Relaxed structures: Nb4P2O

In Nb4P2O, every P atom was replaced by N, As or Sb. Each began in the structure of Nb4P2O, and the atoms and the lattice relaxed within its symmetry.

Nb4As2O (P-6m2), held on the lattice of Nb4P2O, relaxed in PBEsol (VASP):
{"group": "P-6m2", "cell": {"a": 3.473, "c": 10.3}, "sites": [["As", "2h", "1/3", "2/3", 0.1523], ["Nb", "1a", 0, 0, 0], ["Nb", "1d", "1/3", "2/3", 0.5], ["Nb", "2i", "2/3", "1/3", 0.3009], ["O", "1f", "2/3", "1/3", 0.5]]}
